Relaxed crystal structures

LaAg16Ga8Al7Se32 (P-4), relaxed in HSEsol:
{"group": "P-4", "cell": {"a": 11.869, "c": 11.138}, "sites": [["La", "1a", 0, 0, 0], ["Al", "1c", 0.5, 0.5, 0], ["Al", "2g", 0, 0.5, -0.0002], ["Al", "4h", 0.2536, 0.2525, 0.5021], ["Ag", "1b", 0, 0, 0.5], ["Ag", "1d", 0.5, 0.5, 0.5], ["Ag", "2g", 0, 0.5, 0.4798], ["Ag", "4h", 0.2523, 0.2524, -0.0061], ["Ag", "4h", -0.0069, 0.2496, 0.2577], ["Ag", "4h", 0.4979, 0.2497, 0.2468], ["Ga", "4h", 0.2627, 0.006, 0.2623], ["Ga", "4h", 0.2521, 0.4995, 0.2488], ["Se", "4h", 0.1454, 0.1266, 0.1483], ["Se", "4h", 0.6244, 0.1066, 0.1262], ["Se", "4h", 0.1239, 0.6081, 0.1262], ["Se", "4h", 0.6243, 0.6085, 0.1221], ["Se", "4h", 0.3752, 0.3617, 0.6277], ["Se", "4h", 0.8726, 0.3707, 0.611], ["Se", "4h", 0.3726, 0.8535, 0.627], ["Se", "4h", 0.8778, 0.8527, 0.6212]]}

SrAg15ZnGa8Al7Se32 (P-4), relaxed in HSEsol:
{"group": "P-4", "cell": {"a": 11.817, "c": 11.195}, "sites": [["Sr", "1a", 0, 0, 0], ["Al", "1c", 0.5, 0.5, 0], ["Al", "2g", 0, 0.5, -0.0021], ["Al", "4h", 0.2524, 0.2502, 0.4989], ["Zn", "1b", 0, 0, 0.5], ["Ag", "1d", 0.5, 0.5, 0.5], ["Ag", "2g", 0, 0.5, 0.4793], ["Ag", "4h", 0.2522, 0.2516, -0.0054], ["Ag", "4h", -0.0104, 0.2517, 0.2621], ["Ag", "4h", 0.4984, 0.249, 0.2461], ["Ga", "4h", 0.2596, 0.0138, 0.2587], ["Ga", "4h", 0.2528, 0.4999, 0.2484], ["Se", "4h", 0.1429, 0.1333, 0.1506], ["Se", "4h", 0.627, 0.1054, 0.1282], ["Se", "4h", 0.1241, 0.6079, 0.126], ["Se", "4h", 0.6236, 0.6087, 0.1225], ["Se", "4h", 0.372, 0.3596, 0.6272], ["Se", "4h", 0.8732, 0.3722, 0.6107], ["Se", "4h", 0.3738, 0.8531, 0.6264], ["Se", "4h", 0.8852, 0.8585, 0.6151]]}

LaAg16Ga8Al7Se32 (P-4), relaxed in r2SCAN:
{"group": "P-4", "cell": {"a": 12.035, "c": 11.137}, "sites": [["La", "1a", 0, 0, 0], ["Al", "1c", 0.5, 0.5, 0], ["Al", "2g", 0, 0.5, 0], ["Al", "4h", 0.254, 0.2527, 0.5027], ["Ag", "1b", 0, 0, 0.5], ["Ag", "1d", 0.5, 0.5, 0.5], ["Ag", "2g", 0, 0.5, 0.4756], ["Ag", "4h", 0.2521, 0.2521, -0.0074], ["Ag", "4h", -0.0071, 0.2495, 0.2579], ["Ag", "4h", 0.4967, 0.2489, 0.2461], ["Ga", "4h", 0.263, 0.0068, 0.2629], ["Ga", "4h", 0.2528, 0.4994, 0.2488], ["Se", "4h", 0.1454, 0.1259, 0.1485], ["Se", "4h", 0.6242, 0.1049, 0.1262], ["Se", "4h", 0.1238, 0.6064, 0.1265], ["Se", "4h", 0.6243, 0.6076, 0.1212], ["Se", "4h", 0.3747, 0.3612, 0.6283], ["Se", "4h", 0.8728, 0.3701, 0.609], ["Se", "4h", 0.3721, 0.8514, 0.6271], ["Se", "4h", 0.8778, 0.8512, 0.621]]}

PrAg16Ga8Al7Se32 (P-4), relaxed in HSEsol:
{"group": "P-4", "cell": {"a": 11.87, "c": 11.123}, "sites": [["Pr", "1a", 0, 0, 0], ["Al", "1c", 0.5, 0.5, 0], ["Al", "2g", 0, 0.5, -0.0001], ["Al", "4h", 0.2533, 0.2522, 0.5021], ["Ag", "1b", 0, 0, 0.5], ["Ag", "1d", 0.5, 0.5, 0.5], ["Ag", "2g", 0, 0.5, 0.4801], ["Ag", "4h", 0.2524, 0.2527, -0.0064], ["Ag", "4h", -0.0068, 0.2493, 0.257], ["Ag", "4h", 0.4976, 0.2498, 0.2473], ["Ga", "4h", 0.262, 0.0055, 0.2615], ["Ga", "4h", 0.252, 0.4995, 0.2489], ["Se", "4h", 0.1445, 0.1255, 0.1464], ["Se", "4h", 0.6241, 0.1068, 0.1263], ["Se", "4h", 0.1239, 0.608, 0.1262], ["Se", "4h", 0.6243, 0.6085, 0.1222], ["Se", "4h", 0.3752, 0.3615, 0.6275], ["Se", "4h", 0.873, 0.37, 0.6116], ["Se", "4h", 0.3724, 0.8538, 0.6271], ["Se", "4h", 0.8777, 0.8531, 0.6214]]}

Ag15PbZnGa8Al7Se32 (P-4), relaxed in HSEsol:
{"group": "P-4", "cell": {"a": 11.824, "c": 11.173}, "sites": [["Pb", "1a", 0, 0, 0], ["Al", "1c", 0.5, 0.5, 0], ["Al", "2g", 0, 0.5, -0.002], ["Al", "4h", 0.2522, 0.2503, 0.4991], ["Zn", "1b", 0, 0, 0.5], ["Ag", "1d", 0.5, 0.5, 0.5], ["Ag", "2g", 0, 0.5, 0.4801], ["Ag", "4h", 0.2528, 0.2518, -0.0068], ["Ag", "4h", -0.0103, 0.2509, 0.2606], ["Ag", "4h", 0.4983, 0.2486, 0.2461], ["Ga", "4h", 0.2588, 0.0136, 0.2577], ["Ga", "4h", 0.2529, 0.4996, 0.2485], ["Se", "4h", 0.1424, 0.1333, 0.1483], ["Se", "4h", 0.627, 0.1053, 0.1281], ["Se", "4h", 0.124, 0.6076, 0.1263], ["Se", "4h", 0.6236, 0.6089, 0.1225], ["Se", "4h", 0.372, 0.3597, 0.6273], ["Se", "4h", 0.8733, 0.3713, 0.6112], ["Se", "4h", 0.3737, 0.8535, 0.6263], ["Se", "4h", 0.8852, 0.8588, 0.6156]]}

LiLaAg15Ga8Al7Se32 (P2), relaxed in HSEsol:
{"group": "P2", "cell": {"a": 11.864, "b": 11.111, "c": 11.848, "beta": 90.14}, "sites": [["La", "1a", 0, -0.0042, 0], ["Al", "1d", 0.5, 0.0004, 0.5], ["Al", "1c", 0.5, -0.0001, 0], ["Al", "1b", 0, 0.0001, 0.5], ["Al", "2e", 0.2523, 0.5028, 0.2534], ["Al", "2e", 0.7454, 0.4974, 0.2517], ["Ag", "1a", 0, 0.4997, 0], ["Ag", "1d", 0.5, 0.5003, 0.5], ["Li", "1c", 0.5, 0.4795, 0], ["Ag", "1b", 0, 0.5196, 0.5], ["Ag", "2e", 0.2511, -0.0058, 0.2504], ["Ag", "2e", 0.746, 0.0072, 0.2527], ["Ag", "2e", 0.2539, 0.2625, -0.0036], ["Ag", "2e", 0.0056, 0.7434, 0.2501], ["Ag", "2e", 0.2485, 0.2458, 0.4978], ["Ag", "2e", 0.5051, 0.7489, 0.2467], ["Ga", "2e", 0.006, 0.2621, 0.261], ["Ga", "2e", 0.7357, 0.736, 0.0055], ["Ga", "2e", 0.4989, 0.2499, 0.252], ["Ga", "2e", 0.7473, 0.7514, 0.4992], ["Se", "2e", 0.1263, 0.149, 0.1424], ["Se", "2e", 0.8516, 0.8509, 0.1272], ["Se", "2e", 0.1061, 0.126, 0.6254], ["Se", "2e", 0.3765, 0.8733, 0.1072], ["Se", "2e", 0.6078, 0.1279, 0.1234], ["Se", "2e", 0.8758, 0.8742, 0.608], ["Se", "2e", 0.6092, 0.1223, 0.6251], ["Se", "2e", 0.3769, 0.8774, 0.6094], ["Se", "2e", 0.362, 0.6285, 0.375], ["Se", "2e", 0.6251, 0.3718, 0.3627], ["Se", "2e", 0.3731, 0.6042, 0.878], ["Se", "2e", 0.1275, 0.3887, 0.3698], ["Se", "2e", 0.8526, 0.6266, 0.3724], ["Se", "2e", 0.6224, 0.3806, 0.8546], ["Se", "2e", 0.8538, 0.6225, 0.8772], ["Se", "2e", 0.1232, 0.3786, 0.8537]]}

AcAg16Ga8Al7Se32 (P-4), relaxed in HSEsol:
{"group": "P-4", "cell": {"a": 11.873, "c": 11.165}, "sites": [["Ac", "1a", 0, 0, 0], ["Al", "1c", 0.5, 0.5, 0], ["Al", "2g", 0, 0.5, -0.0002], ["Al", "4h", 0.2542, 0.253, 0.5026], ["Ag", "1b", 0, 0, 0.5], ["Ag", "1d", 0.5, 0.5, 0.5], ["Ag", "2g", 0, 0.5, 0.4776], ["Ag", "4h", 0.2524, 0.2522, -0.0074], ["Ag", "4h", -0.0088, 0.2512, 0.2599], ["Ag", "4h", 0.4976, 0.249, 0.2458], ["Ga", "4h", 0.2638, 0.0075, 0.264], ["Ga", "4h", 0.2531, 0.4992, 0.2487], ["Se", "4h", 0.1484, 0.1318, 0.1534], ["Se", "4h", 0.625, 0.1056, 0.1264], ["Se", "4h", 0.1242, 0.6075, 0.1265], ["Se", "4h", 0.6241, 0.6088, 0.1215], ["Se", "4h", 0.3751, 0.3625, 0.6286], ["Se", "4h", 0.8721, 0.3723, 0.6091], ["Se", "4h", 0.373, 0.8523, 0.6267], ["Se", "4h", 0.8783, 0.8518, 0.6207]]}

LiLaAg15Ga8Al7Se32 (P1), relaxed in HSEsol:
{"group": "P1", "cell": {"a": 11.838, "b": 11.867, "c": 11.127, "alpha": 89.77, "beta": 89.97, "gamma": 89.98}, "sites": [["La", "1a", 0.01, -0.0036, -0.0024], ["Al", "1a", 0.5002, 0.4987, -0.0002], ["Al", "1a", -0.0003, 0.4991, 0.0004], ["Al", "1a", 0.4986, 0.0005, 0.0002], ["Al", "1a", 0.2541, 0.2528, 0.5025], ["Al", "1a", -0.2531, -0.2523, 0.501], ["Al", "1a", 0.2517, -0.2544, 0.4969], ["Al", "1a", -0.2538, 0.2519, 0.4982], ["Ag", "1a", -0.0032, 0.0029, 0.4972], ["Ag", "1a", 0.4997, 0.5015, 0.5004], ["Ag", "1a", -0.0009, 0.4967, 0.4782], ["Ag", "1a", 0.5025, -0.0002, 0.519], ["Ag", "1a", 0.246, 0.2465, 0.001], ["Ag", "1a", -0.2528, -0.2526, -0.0064], ["Ag", "1a", 0.2534, -0.2534, 0.0065], ["Ag", "1a", -0.2487, 0.2544, 0.0097], ["Li", "1a", -0.0033, 0.2563, 0.2667], ["Ag", "1a", 0.0056, -0.2472, 0.2551], ["Ag", "1a", 0.2524, 0.0071, -0.2606], ["Ag", "1a", -0.2466, -0.0077, -0.2543], ["Ag", "1a", 0.4983, 0.2505, 0.2461], ["Ag", "1a", 0.5016, -0.2478, 0.2444], ["Ag", "1a", 0.2491, 0.5016, -0.2465], ["Ag", "1a", -0.2495, 0.4972, -0.247], ["Ga", "1a", 0.2604, 0.0083, 0.2642], ["Ga", "1a", -0.2611, -0.0044, 0.2602], ["Ga", "1a", 0.0061, -0.2647, -0.2645], ["Ga", "1a", -0.0062, 0.2611, -0.2608], ["Ga", "1a", 0.2523, 0.4999, 0.2482], ["Ga", "1a", -0.2517, 0.4999, 0.2491], ["Ga", "1a", 0.4994, -0.2522, -0.2492], ["Ga", "1a", 0.5003, 0.2518, -0.2476], ["Se", "1a", 0.1353, 0.1298, 0.16], ["Se", "1a", -0.1442, -0.1235, 0.1432], ["Se", "1a", 0.131, -0.1494, -0.154], ["Se", "1a", -0.1242, 0.1431, -0.1433], ["Se", "1a", 0.6237, 0.1072, 0.125], ["Se", "1a", 0.3719, -0.1041, 0.1262], ["Se", "1a", 0.1066, 0.3745, -0.1253], ["Se", "1a", -0.1069, 0.6238, -0.1263], ["Se", "1a", 0.1233, 0.6085, 0.126], ["Se", "1a", -0.1197, 0.3905, 0.132], ["Se", "1a", 0.6065, -0.1237, -0.126], ["Se", "1a", 0.3891, 0.1252, -0.1245], ["Se", "1a", 0.624, 0.6076, 0.122], ["Se", "1a", 0.3739, 0.3905, 0.1208], ["Se", "1a", 0.6096, 0.3743, -0.1211], ["Se", "1a", 0.3916, 0.6233, -0.1225], ["Se", "1a", 0.3756, 0.3619, 0.6281], ["Se", "1a", 0.6253, 0.6386, 0.6276], ["Se", "1a", 0.3618, 0.6253, 0.3707], ["Se", "1a", 0.6372, 0.3757, 0.3734], ["Se", "1a", 0.8717, 0.3686, 0.6117], ["Se", "1a", 0.1267, 0.6266, 0.6088], ["Se", "1a", 0.3714, 0.1278, 0.3894], ["Se", "1a", 0.6306, 0.8729, 0.3862], ["Se", "1a", 0.3735, 0.8527, 0.6242], ["Se", "1a", 0.6277, 0.1447, 0.6295], ["Se", "1a", 0.8541, 0.6276, 0.3723], ["Se", "1a", 0.147, 0.3715, 0.3715], ["Se", "1a", 0.878, 0.8528, 0.6204], ["Se", "1a", 0.1218, 0.1468, 0.6207], ["Se", "1a", 0.853, 0.1265, 0.3738], ["Se", "1a", 0.1456, 0.878, 0.3795]]}

LiLaAg15Ga8Al7Se32 (P2), relaxed in HSEsol:
{"group": "P2", "cell": {"a": 13.228, "b": 11.099, "c": 11.879, "beta": 116.5}, "sites": [["La", "1a", 0, 0.0064, 0], ["Al", "1b", 0, 0.0003, 0.5], ["Ag", "1a", 0, 0.5001, 0], ["Li", "1b", 0, 0.5206, 0.5], ["Ga", "2e", 0.0057, 0.2643, 0.267], ["Ag", "2e", 0.0038, 0.7374, 0.2581], ["Ga", "1c", 0.5, 0.2479, 0], ["Ga", "1d", 0.5, 0.2496, 0.5], ["Ag", "1c", 0.5, 0.7482, 0], ["Ag", "1d", 0.5, 0.7621, 0.5], ["Al", "2e", 0.4966, 0, 0.2471], ["Ag", "2e", 0.5102, 0.4909, 0.2611], ["Al", "2e", 0.2517, 0.5031, 0.379], ["Al", "2e", 0.2534, 0.4971, 0.8761], ["Ag", "2e", 0.2543, -0.0049, 0.3854], ["Ag", "2e", 0.2496, 0.0026, 0.8713], ["Ag", "2e", 0.2507, 0.2584, 0.1213], ["Ag", "2e", 0.2459, 0.2504, 0.6164], ["Ga", "2e", 0.2598, 0.7378, 0.1237], ["Ga", "2e", 0.2531, 0.7501, 0.6282], ["Se", "2e", 0.1286, 0.1493, 0.2138], ["Se", "2e", 0.1406, 0.8506, 0.9439], ["Se", "2e", 0.1069, 0.1266, 0.677], ["Se", "2e", 0.1242, 0.8722, 0.4555], ["Se", "2e", 0.3711, 0.8758, 0.2913], ["Se", "2e", 0.3883, 0.1246, 0.0689], ["Se", "2e", 0.3943, 0.1245, 0.5754], ["Se", "2e", 0.3779, 0.8764, 0.7982], ["Se", "2e", 0.3622, 0.6301, 0.5536], ["Se", "2e", 0.3726, 0.3682, 0.8269], ["Se", "2e", 0.3702, 0.6099, 0.06], ["Se", "2e", 0.375, 0.3773, 0.3324], ["Se", "2e", 0.1223, 0.3966, 0.4337], ["Se", "2e", 0.1466, 0.6186, 0.6956], ["Se", "2e", 0.1451, 0.6218, 0.1958], ["Se", "2e", 0.1222, 0.3771, 0.9155]]}

PrAg16Ga8Al7Se32 (P1), relaxed in HSEsol:
{"group": "P1", "cell": {"a": 11.956, "b": 11.835, "c": 11.031, "alpha": 90.44, "beta": 90.2, "gamma": 90.41}, "sites": [["Pr", "1a", 0.1544, 0.1392, -0.0832], ["Al", "1a", 0.4916, 0.4901, 0.0025], ["Al", "1a", -0.0028, 0.5041, 0.0016], ["Al", "1a", 0.5022, -0.0058, 0.0022], ["Al", "1a", 0.2532, 0.2526, 0.5018], ["Al", "1a", -0.2529, -0.2532, 0.5007], ["Al", "1a", 0.2502, -0.2628, 0.4938], ["Al", "1a", -0.2569, 0.2489, 0.4923], ["Ag", "1a", 0.0037, 0.0008, 0.5021], ["Ag", "1a", 0.5037, 0.4985, 0.4926], ["Ag", "1a", 0.0023, 0.5063, 0.4839], ["Ag", "1a", 0.5041, 0.0082, 0.515], ["Ag", "1a", 0.0168, -0.0477, 0.0527], ["Ag", "1a", -0.2716, -0.2686, -0.0106], ["Ag", "1a", 0.2419, -0.2522, -0.0057], ["Ag", "1a", -0.2444, 0.2347, -0.0073], ["Ag", "1a", -0.0175, 0.2642, 0.2636], ["Ag", "1a", -0.0011, -0.2409, 0.2502], ["Ag", "1a", 0.277, -0.0213, -0.2673], ["Ag", "1a", -0.2375, -0.0024, -0.2423], ["Ag", "1a", 0.4853, 0.252, 0.2294], ["Ag", "1a", 0.4977, -0.2446, 0.2513], ["Ag", "1a", 0.2519, 0.4995, -0.2455], ["Ag", "1a", -0.2473, 0.5013, -0.2368], ["Ga", "1a", 0.2591, 0.0018, 0.2633], ["Ga", "1a", -0.2559, -0.0105, 0.2544], ["Ga", "1a", 0.0068, -0.247, -0.2559], ["Ga", "1a", -0.0235, 0.2644, -0.2683], ["Ga", "1a", 0.2514, 0.4917, 0.2393], ["Ga", "1a", -0.2556, 0.4979, 0.2478], ["Ga", "1a", 0.5031, -0.2595, -0.2504], ["Ga", "1a", 0.5046, 0.2548, -0.2529], ["Se", "1a", 0.1213, 0.1116, 0.1657], ["Se", "1a", -0.1559, -0.1345, 0.1325], ["Se", "1a", 0.1201, -0.1178, -0.139], ["Se", "1a", -0.0916, 0.1291, -0.1312], ["Se", "1a", 0.6239, 0.1051, 0.1255], ["Se", "1a", 0.3705, -0.1074, 0.1228], ["Se", "1a", 0.0974, 0.3792, -0.1335], ["Se", "1a", -0.1019, 0.6333, -0.1226], ["Se", "1a", 0.1227, 0.6085, 0.1278], ["Se", "1a", -0.1307, 0.3934, 0.1183], ["Se", "1a", 0.6071, -0.1247, -0.1309], ["Se", "1a", 0.3981, 0.1196, -0.1306], ["Se", "1a", 0.6116, 0.6005, 0.129], ["Se", "1a", 0.3534, 0.3766, 0.099], ["Se", "1a", 0.6099, 0.3722, -0.1177], ["Se", "1a", 0.3931, 0.6237, -0.1198], ["Se", "1a", 0.3781, 0.3618, 0.626], ["Se", "1a", 0.6292, 0.6335, 0.6266], ["Se", "1a", 0.3593, 0.6172, 0.3666], ["Se", "1a", 0.6346, 0.3667, 0.364], ["Se", "1a", 0.864, 0.3733, 0.6053], ["Se", "1a", 0.1269, 0.6353, 0.6227], ["Se", "1a", 0.368, 0.1282, 0.3862], ["Se", "1a", 0.6337, 0.8744, 0.3885], ["Se", "1a", 0.3877, 0.8391, 0.6077], ["Se", "1a", 0.6342, 0.144, 0.6342], ["Se", "1a", 0.8521, 0.6249, 0.3719], ["Se", "1a", 0.146, 0.3743, 0.3761], ["Se", "1a", 0.8768, 0.8555, 0.6212], ["Se", "1a", 0.125, 0.1512, 0.629], ["Se", "1a", 0.8539, 0.12, 0.3787], ["Se", "1a", 0.1475, 0.8725, 0.3813]]}
